Relaxed structures: In0.625Ga0.375P/In0.875Ga0.125As0.125P0.875 on AlP0.4375Sb0.5625(001)

Each layer is strained to the substrate's lattice, and an alloy is one quasirandom cell.

Bulk In0.625Ga0.375P, strained in its (001) plane (In0.625Ga0.375P), relaxed in r2SCAN+rVV10:
{"group": "Pm", "cell": {"a": 8.284, "b": 8.284, "c": 11.136, "beta": 90.0}, "sites": [["Ga", "1a", 0.5037, 0, 0.569], ["Ga", "1b", 0.5029, 0.5, 0.5676], ["Ga", "1b", 0.5057, 0.5, 0.0571], ["Ga", "1b", 0.996, 0.5, 0.5663], ["Ga", "2c", 0.7452, 0.2543, 0.8081], ["In", "1a", 0.5045, 0, 0.0581], ["In", "1a", 0.9954, 0, 0.0574], ["In", "1a", 0.9955, 0, 0.5674], ["In", "1b", 0.9961, 0.5, 0.0568], ["In", "2c", 0.2541, 0.2545, 0.808], ["In", "2c", 0.2551, 0.2547, 0.3166], ["In", "2c", 0.7458, 0.2547, 0.3182], ["P", "1a", 0.2497, 0, 0.1871], ["P", "1a", 0.2628, 0, 0.6827], ["P", "1a", 0.7363, 0, 0.6966], ["P", "1a", 0.7503, 0, 0.1929], ["P", "1b", 0.2493, 0.5, 0.6731], ["P", "1b", 0.2642, 0.5, 0.1762], ["P", "1b", 0.7372, 0.5, 0.1821], ["P", "1b", 0.7492, 0.5, 0.6871], ["P", "2c", 0.5015, 0.2499, 0.4555], ["P", "2c", 0.5121, 0.2631, 0.9349], ["P", "2c", 0.9874, 0.2498, 0.9245], ["P", "2c", 0.9994, 0.2636, 0.4455]]}

Bulk In0.875Ga0.125As0.125P0.875, strained in its (001) plane (2 As, 2 Ga, 14 In and 14 P atoms), relaxed in r2SCAN+rVV10:
32
Lattice="8.2845 0 0 0 8.2845 0 0 0 11.697" pbc="T T T"
In 4.162 0.014 0.722
In 4.126 4.126 0.769
In 0.022 4.162 0.8
In 8.263 8.257 0.751
P 6.198 4.149 2.238
P 6.204 8.279 2.21
As 2.079 0.09 2.292
P 2.095 4.043 2.327
Ga 2.089 2.089 3.726
In 6.196 2.056 3.688
In 2.095 6.187 3.729
In 6.185 6.231 3.696
P 0.094 2.079 5.044
P 4.052 1.98 5.13
P 8.274 6.209 5.13
P 4.148 6.311 5.215
Ga 4.122 0.011 6.541
In 4.129 4.132 6.548
In 0.018 0.022 6.551
In 0.013 4.123 6.561
P 6.105 0.006 7.908
P 2.179 8.276 7.938
P 6.207 4.144 7.997
P 2.077 4.153 8.029
In 2.131 2.051 9.436
In 6.153 2.059 9.42
In 2.091 6.236 9.479
In 6.192 6.23 9.462
As 8.279 2.07 10.923
P 4.148 2.081 10.958
P 0.003 6.21 10.95
P 4.138 6.203 10.983

A superlattice of the two layers (3 As, 10 Ga, 38 In and 45 P atoms), relaxed in r2SCAN:
96
Lattice="8.2845 0 0 0 8.2845 0 0 0 34.2548" pbc="T T T"
In 0.034 0.032 0.675
In 4.108 0.035 0.672
In 0.02 4.123 0.69
Ga 4.12 4.124 0.658
P 6.092 4.114 1.99
P 6.212 0.024 2.094
P 2.191 4.138 2.057
P 2.072 0.008 2.182
In 6.173 2.106 3.536
In 6.172 6.178 3.486
In 2.114 2.113 3.596
In 2.115 6.175 3.583
P 8.258 2.183 4.976
P 8.25 6.101 4.953
P 4.173 2.07 5.092
P 4.182 6.216 5.071
Ga 4.179 4.147 6.318
Ga 8.237 4.147 6.3
Ga 4.187 8.281 6.339
In 8.236 8.279 6.316
P 2.066 4.145 7.474
P 6.206 4.144 7.648
P 2.179 8.283 7.584
P 6.1 8.284 7.759
In 2.107 2.109 8.976
Ga 6.172 2.11 8.984
In 2.108 6.176 8.977
Ga 6.171 6.175 8.982
P 8.178 2.068 10.264
P 8.178 6.215 10.257
P 4.246 2.182 10.393
P 4.245 6.1 10.388
In 8.245 4.146 11.719
In 4.193 8.279 11.747
In 8.232 8.279 11.731
Ga 4.196 4.145 11.754
P 2.171 4.145 13.041
P 6.125 4.153 13.143
P 2.065 8.277 13.139
P 6.219 8.268 13.261
In 2.09 2.098 14.565
In 6.203 2.108 14.634
In 2.09 6.182 14.582
In 6.201 6.17 14.687
P 0.021 2.114 16.048
P 4.128 2.086 16.072
P 0.039 6.161 16.098
P 4.108 6.187 16.124
In 4.148 0.017 17.524
In 8.283 0.017 17.479
In 0.039 4.112 17.623
In 4.112 4.112 17.593
P 6.227 0.002 18.956
P 6.201 4.136 19.027
As 2.062 0.101 19.073
P 2.095 4.028 19.146
In 6.199 6.239 20.449
In 6.198 2.042 20.462
Ga 2.088 2.08 20.525
In 2.087 6.194 20.499
P 0.089 2.073 21.821
P 4.058 1.974 21.901
P 8.272 6.208 21.898
P 4.155 6.314 21.96
In 0.017 0.017 23.314
Ga 4.127 0.005 23.291
In 0.012 4.122 23.323
In 4.134 4.137 23.299
P 6.102 0.003 24.652
P 2.185 8.273 24.678
P 6.206 4.145 24.753
P 2.081 4.154 24.779
In 2.135 2.043 26.171
In 6.151 2.051 26.158
In 2.094 6.243 26.218
In 6.191 6.238 26.202
As 8.279 2.041 27.649
P 4.15 2.073 27.69
P 0.004 6.239 27.677
P 4.139 6.213 27.713
In 4.164 0.014 29.157
In 4.127 4.128 29.171
In 0.019 4.164 29.162
In 8.265 8.257 29.22
P 6.216 4.155 30.601
As 2.1 0.096 30.747
P 2.071 4.053 30.679
P 6.189 8.277 30.669
Ga 2.086 2.148 32.114
In 6.197 2.101 32.084
In 2.095 6.151 32.125
In 6.182 6.189 32.109
P 0.099 2.088 33.428
P 4.044 2.186 33.503
P 8.28 6.212 33.526
P 4.139 6.112 33.617
